Relaxed surfaces of CuAgPd2 (R-3m)

Miller indices refer to the conventional cell with roughly a = 2.7 Å, c = 26.7 Å. A slab's termination, or an adsorbate's site, needn't be the most stable one. Unless it was free, the lattice is the bulk crystal's, which may come from another functional.

A (0001) slab with OH added as an adsorbate (Ag4Cu4HOPd8), relaxed in r2SCAN with the first 8 atoms held:
18
Lattice="5.5502 0 0 -2.7751 4.8066 0 0 0 20.8522" pbc="T T F"
Ag 0 0 5.953
Ag 2.775 0 5.953
Ag -1.388 2.403 5.953
Ag 1.388 2.403 5.953
Pd 0 1.602 8.3
Pd 2.775 1.602 8.3
Pd -1.388 4.006 8.3
Pd 1.388 4.006 8.3
Cu 0.014 3.22 10.345
Cu 2.761 3.22 10.345
Cu 1.387 0.794 10.364
Cu 4.162 0.776 10.365
Pd 4.163 2.4 12.337
Pd 2.815 0.027 12.421
Pd 5.511 0.027 12.42
Pd 1.387 2.418 12.378
O -1.388 4.277 13.926
H 1.387 0.15 14.612
